Relaxed surfaces of La2O3 (P42/nmc)

Miller indices refer to the conventional cell with roughly a = 8.1 Å, c = 11.3 Å. A slab's termination, or an adsorbate's site, needn't be the most stable one. Unless it was free, the lattice is the bulk crystal's, which may come from another functional.

A (101) slab (32 La and 48 O atoms), relaxed in r2SCAN:
80
Lattice="8.0604 0 0 0 13.8848 0 0 0 27.5595" pbc="T T F"
O 0 13.812 8.047
O 1.893 10.216 8.1
O 6.167 10.216 8.1
O 4.03 6.841 8.15
O 0 7.063 8.428
La 4.03 11.198 8.569
La 0 11.539 8.596
O 4.03 2.208 8.708
La 1.884 1.04 8.946
La 6.176 1.04 8.946
La 2.114 7.968 8.898
La 5.947 7.968 8.898
La 4.03 4.646 9.083
La 0 4.865 9.27
O 0 2.454 9.448
O 2.42 12.782 9.612
O 5.64 12.782 9.612
O 2.095 5.509 9.789
O 5.966 5.509 9.789
O 4.03 9.392 9.891
O 0 11.456 10.979
O 1.983 1.293 11.337
O 6.077 1.293 11.337
O 1.789 7.984 11.373
O 6.272 7.984 11.373
O 4.03 4.342 11.622
O 0 4.63 11.699
La 1.927 12.673 11.909
La 6.133 12.673 11.909
La 0 2.238 12.109
La 4.03 9.136 12.125
La 0 9.397 12.124
La 4.03 1.99 12.201
La 2.136 5.79 12.188
La 5.925 5.79 12.188
O 2.214 10.57 12.98
O 5.846 10.57 12.98
O 4.03 13.544 13.018
O 0 13.66 13.046
O 4.03 7.03 13.141
O 0 8.965 14.418
O 4.03 2.335 14.514
O 0 2.451 14.542
O 1.816 5.425 14.579
O 6.244 5.425 14.579
La 0 0.12 15.358
La 4.03 6.598 15.435
La 0 6.859 15.435
La 1.895 10.205 15.371
La 6.166 10.205 15.371
La 4.03 13.757 15.45
La 2.103 3.322 15.65
La 5.958 3.322 15.65
O 4.03 11.365 15.86
O 0 11.653 15.938
O 2.047 0.817 16.223
O 6.014 0.817 16.223
O 2.241 8.011 16.187
O 5.819 8.011 16.187
O 4.03 4.539 16.581
O 0 6.603 17.668
O 1.935 10.486 17.77
O 6.125 10.486 17.77
O 1.61 3.213 17.947
O 6.45 3.213 17.947
O 4.03 13.541 18.111
La 4.03 11.13 18.289
La 0 11.349 18.477
La 2.146 1.07 18.614
La 5.914 1.07 18.614
La 1.917 8.027 18.661
La 6.144 8.027 18.661
O 0 13.787 18.851
La 4.03 4.456 18.963
La 0 4.797 18.99
O 4.03 8.932 19.132
O 0 9.154 19.409
O 4.03 2.183 19.513
O 2.137 5.779 19.459
O 5.924 5.779 19.459

A (101) slab (32 La and 48 O atoms), relaxed in r2SCAN:
80
Lattice="8.0604 0 0 0 13.8848 0 0 0 27.4796" pbc="T T F"
O 0 2.425 7.88
O 1.872 12.645 8.129
O 6.188 12.645 8.129
O 1.926 5.931 8.275
O 6.135 5.931 8.275
O 4.03 9.096 8.431
O 0 9.266 8.55
La 0 0.182 8.666
La 4.03 13.725 8.686
La 1.822 3.557 8.826
La 6.238 3.557 8.826
La 4.03 6.705 8.837
La 2.103 10.441 8.804
La 5.958 10.441 8.804
La 0 6.929 9.006
O 2.303 1.358 9.646
O 5.757 1.358 9.646
O 4.03 4.313 9.714
O 4.03 11.783 9.771
O 0 4.378 10.023
O 0 13.668 11.026
O 4.03 7.051 11.165
O 1.841 10.164 11.163
O 6.219 10.164 11.163
O 0 7.191 11.387
La 1.899 1.039 12.034
La 6.161 1.039 12.034
La 4.03 11.293 11.99
La 0 11.567 11.985
La 4.03 4.599 12.162
La 2.125 7.98 12.283
La 5.935 7.98 12.283
La 0 4.792 12.41
O 4.03 2.195 12.566
O 0 2.382 12.621
O 2.261 12.708 12.84
O 5.8 12.708 12.84
O 2.114 5.59 12.918
O 5.947 5.59 12.918
O 4.03 9.288 13.201
O 0 11.386 14.278
O 1.916 1.199 14.562
O 6.144 1.199 14.562
O 1.769 7.966 14.64
O 6.291 7.966 14.64
O 4.03 4.407 14.859
O 0 4.594 14.914
La 4.03 1.998 15.069
La 1.905 12.694 15.197
La 6.155 12.694 15.197
La 0 2.191 15.318
La 2.131 5.75 15.446
La 5.929 5.75 15.446
La 4.03 9.107 15.494
La 0 9.382 15.49
O 4.03 13.483 16.093
O 2.189 10.51 16.317
O 5.872 10.51 16.317
O 0 13.623 16.315
O 4.03 7.006 16.454
O 4.03 2.412 17.456
O 0 8.891 17.709
O 0 2.477 17.766
O 1.727 5.432 17.834
O 6.333 5.432 17.834
La 4.03 13.745 18.473
La 0 0.084 18.642
La 2.208 3.233 18.653
La 5.853 3.233 18.653
La 1.928 10.233 18.676
La 6.133 10.233 18.676
La 4.03 6.607 18.813
La 0 6.949 18.793
O 4.03 11.408 18.929
O 0 11.578 19.049
O 2.105 0.859 19.205
O 5.956 0.859 19.205
O 2.158 8.029 19.351
O 5.902 8.029 19.351
O 4.03 4.365 19.6

A (100) slab (32 La and 48 O atoms), relaxed in r2SCAN:
80
Lattice="8.0604 0 0 0 11.3056 0 0 0 32.3347" pbc="T T F"
O 0 4.323 8.163
O 4.03 6.77 8.237
O 0 7.244 8.249
La 1.851 5.842 8.32
La 6.21 5.842 8.32
La 0 2.831 9.903
La 4.03 2.528 10.057
O 2.359 4.322 10.089
O 5.701 4.322 10.089
O 1.899 1.359 10.211
O 6.161 1.359 10.211
O 1.937 7.226 10.273
O 6.124 7.226 10.273
La 4.03 8.114 10.293
La 0 8.391 10.337
O 4.03 10.022 11.708
O 0 10.184 11.933
O 0 4.002 11.998
La 1.913 5.551 12.052
La 6.147 5.551 12.052
La 2.113 0.101 12.162
La 5.947 0.101 12.162
O 4.03 1.757 12.186
O 4.03 6.861 12.341
O 0 7.041 12.412
La 0 3.057 14.123
O 2.116 9.719 14.13
O 5.944 9.719 14.13
O 1.751 1.403 14.167
O 6.309 1.403 14.167
La 4.03 2.834 14.19
O 2.222 4.461 14.174
O 5.839 4.461 14.174
La 4.03 8.491 14.2
La 0 8.771 14.16
O 0 7.068 15.889
O 4.03 6.847 15.983
La 2.128 0.002 16.05
La 5.932 0.002 16.05
O 4.03 1.581 16.113
O 0 4.072 16.222
La 1.902 5.65 16.284
La 6.159 5.65 16.284
O 4.03 9.89 16.445
O 0 10.112 16.352
La 0 2.819 18.145
La 0 8.468 18.135
O 1.808 1.192 18.16
O 6.252 1.192 18.16
La 4.03 2.596 18.212
O 2.279 4.25 18.167
O 5.781 4.25 18.167
O 1.914 7.24 18.205
O 6.146 7.24 18.205
La 4.03 8.188 18.175
O 4.03 9.917 19.923
O 0 10.097 19.993
O 0 3.896 20.149
La 1.917 5.552 20.172
La 6.143 5.552 20.172
La 2.117 0.102 20.283
La 5.943 0.102 20.283
O 4.03 1.651 20.337
O 4.03 6.775 20.402
O 0 6.936 20.627
La 4.03 8.568 21.998
La 0 8.844 22.042
O 2.131 4.293 22.124
O 5.929 4.293 22.124
O 2.093 9.732 22.062
O 5.967 9.732 22.062
O 1.671 1.331 22.246
O 6.389 1.331 22.246
La 0 3.125 22.277
La 4.03 2.822 22.432
La 2.179 11.116 24.015
La 5.881 11.116 24.015
O 4.03 9.715 24.085
O 0 10.188 24.098
O 4.03 1.33 24.172

A (112) slab (48 La and 72 O atoms), relaxed in r2SCAN:
120
Lattice="11.3991 0 0 0 16.0548 0 0 0 28.2038" pbc="T T F"
O 1.175 7.873 8.017
O 10.224 15.901 8.017
O 9.759 3.932 8.124
O 1.64 11.96 8.124
La 11.04 2.079 8.219
O 1.255 4.014 8.155
La 0.359 10.107 8.219
O 10.144 12.041 8.155
La 11.366 5.826 8.275
La 0.033 13.853 8.275
La 2.866 7.648 9.789
La 8.533 15.676 9.789
O 1.17 1.788 9.948
O 10.229 9.816 9.948
La 2.66 3.877 10.01
O 9.721 6.11 10.003
La 8.74 11.904 10.01
O 1.678 14.137 10.003
O 4.203 5.735 10.091
O 7.196 13.763 10.091
O 9.637 1.862 10.201
La 8.647 4.019 10.159
O 1.762 9.889 10.201
La 2.753 12.046 10.159
O 1.301 6.086 10.291
O 10.098 14.114 10.291
O 4.134 2.091 10.385
O 7.265 10.119 10.385
La 2.711 0.178 10.457
La 8.688 8.205 10.457
O 6.866 3.883 11.764
O 4.533 11.911 11.764
O 7.399 0.049 11.904
O 4 8.077 11.904
La 11.311 2.026 11.992
La 5.574 5.931 12.001
O 7.048 7.689 12.019
La 0.088 10.054 11.992
La 5.825 13.958 12.001
O 4.351 15.716 12.019
La 5.684 1.788 12.134
La 0.002 5.896 12.146
La 5.715 9.815 12.134
La 11.397 13.923 12.146
O 1.519 3.766 12.227
O 9.944 4.092 12.167
O 9.88 11.794 12.227
O 1.455 12.119 12.167
O 1.297 0.004 12.376
O 10.102 8.031 12.376
O 4.054 2.015 13.873
O 4.328 5.81 13.936
O 7.346 10.042 13.873
O 7.071 13.837 13.936
La 8.511 3.728 13.988
La 2.888 11.755 13.988
O 10.111 1.611 14.053
La 3.015 7.895 14.102
La 8.331 7.895 14.102
O 1.288 9.638 14.053
La 3.068 15.922 14.102
La 8.384 15.922 14.102
La 2.888 4.035 14.216
O 1.288 6.152 14.151
La 8.511 12.062 14.216
O 10.111 14.179 14.151
O 7.071 1.953 14.267
O 7.346 5.748 14.331
O 4.328 9.98 14.267
O 4.054 13.776 14.331
O 10.102 7.759 15.828
O 1.297 15.787 15.828
O 1.455 3.671 16.036
O 9.88 3.996 15.977
O 9.944 11.699 16.036
O 1.519 12.024 15.977
La 11.397 1.867 16.058
La 5.715 5.975 16.07
La 0.002 9.894 16.058
La 5.684 14.002 16.07
O 4.351 0.074 16.184
La 5.825 1.832 16.203
La 0.088 5.736 16.212
O 7.048 8.101 16.184
La 5.574 9.859 16.203
La 11.311 13.764 16.212
O 4 7.714 16.3
O 7.399 15.741 16.3
O 4.533 3.879 16.44
O 6.866 11.907 16.44
La 8.688 7.585 17.747
La 2.711 15.613 17.747
O 7.265 5.672 17.819
O 4.134 13.699 17.819
O 10.098 1.676 17.913
O 1.301 9.704 17.913
La 2.753 3.744 18.045
O 1.762 5.901 18.003
La 8.647 11.772 18.045
O 9.637 13.928 18.003
O 7.196 2.027 18.113
O 4.203 10.055 18.113
O 1.678 1.653 18.201
La 8.74 3.886 18.194
O 9.721 9.681 18.201
La 2.66 11.913 18.194
O 10.229 5.974 18.255
O 1.17 14.002 18.255
La 8.533 0.114 18.414
La 2.866 8.142 18.414
La 0.033 1.937 19.929
La 11.366 9.965 19.929
O 10.144 3.749 20.049
La 0.359 5.683 19.985
O 1.255 11.776 20.049
La 11.04 13.711 19.985
O 1.64 3.831 20.08
O 9.759 11.858 20.08
O 1.175 7.917 20.187
O 10.224 15.944 20.187

A (102) slab (48 La and 72 O atoms), relaxed in r2SCAN with the first 68 atoms held:
120
Lattice="8.0604 0 0 0 19.69 0 0 0 32.0409" pbc="T T F"
La 4.03 7.97 12.344
La 4.03 17.815 12.344
O 0 10.399 12.448
La 0 8.114 12.55
O 4.03 15.201 12.485
La 0 17.959 12.549
O 4.03 0.512 12.738
O 4.03 5.688 12.75
O 0 15.247 12.691
O 0 0.69 12.851
La 2.116 1.625 13.648
La 5.944 1.625 13.648
O 1.728 3.987 13.683
O 6.332 3.987 13.683
O 2.302 8.942 13.73
O 5.758 8.942 13.73
La 1.914 11.304 13.764
La 6.146 11.304 13.764
O 4.03 12.239 14.562
O 0 7.241 14.663
O 0 12.417 14.675
O 4.03 17.372 14.722
La 4.03 4.814 14.863
La 4.03 14.66 14.864
O 0 17.418 14.928
O 4.03 2.53 14.965
La 0 4.959 15.069
La 0 14.804 15.069
O 1.809 0.575 15.837
O 6.252 0.575 15.837
O 2.101 15.365 15.87
O 5.959 15.365 15.87
La 1.914 8.17 15.963
La 6.146 8.17 15.963
La 2.116 17.85 16.078
La 5.944 17.85 16.078
O 2.221 5.754 16.204
O 5.839 5.754 16.204
O 1.929 10.654 16.171
O 6.131 10.654 16.171
La 4.03 1.371 16.972
La 4.03 11.216 16.972
O 0 3.8 17.076
O 4.03 8.601 17.113
La 0 1.515 17.178
La 0 11.36 17.177
O 0 8.647 17.319
O 4.03 13.603 17.366
O 4.03 18.779 17.378
O 0 13.781 17.479
La 2.116 14.715 18.277
La 5.944 14.715 18.277
O 1.728 17.077 18.311
O 6.332 17.077 18.311
O 2.302 2.343 18.358
O 5.758 2.343 18.358
La 1.914 4.705 18.392
La 6.146 4.705 18.392
O 4.03 5.639 19.19
O 0 0.641 19.291
O 0 5.818 19.303
O 4.03 10.773 19.35
La 4.03 8.061 19.492
La 4.03 17.905 19.491
O 0 10.819 19.556
O 4.03 15.62 19.593
La 0 8.204 19.697
La 0 18.049 19.697
O 0 17.327 7.752
La 0 15.13 8.003
O 1.923 15.703 9.065
O 6.137 15.703 9.065
La 1.864 17.979 9.143
La 6.196 17.979 9.143
O 4.03 19.002 9.474
O 0 13.847 9.893
O 0 19.097 10.022
O 4.03 3.992 10.238
La 4.03 1.685 10.368
La 0 1.79 10.622
O 0 4.092 10.562
La 0 11.675 10.612
O 2.096 2.17 11.316
O 5.964 2.17 11.316
La 1.904 14.76 11.276
La 6.157 14.76 11.276
La 2.115 4.831 11.394
La 5.946 4.831 11.394
O 1.909 7.185 11.427
O 6.151 7.185 11.427
O 1.953 17.352 11.462
O 6.107 17.352 11.462
O 1.834 12.459 11.638
O 6.226 12.459 11.638
O 2.196 13.561 20.403
O 5.864 13.561 20.403
La 1.916 1.498 20.647
La 6.145 1.498 20.647
O 2.077 8.668 20.579
O 5.984 8.668 20.579
O 2.121 18.835 20.614
O 5.939 18.835 20.614
O 1.934 4.159 20.725
O 6.126 4.159 20.725
La 2.126 11.259 20.765
La 5.934 11.259 20.765
La 4.03 4.539 21.419
La 4.03 14.344 21.429
O 4.03 2.238 21.479
La 0 4.645 21.673
O 0 2.337 21.803
O 4.03 6.923 22.019
O 4.03 12.173 22.148
O 0 7.018 22.567
La 2.166 8.041 22.898
La 5.894 8.041 22.898
O 2.107 10.317 22.975
O 5.953 10.317 22.975
La 4.03 10.89 24.038
O 4.03 8.693 24.289
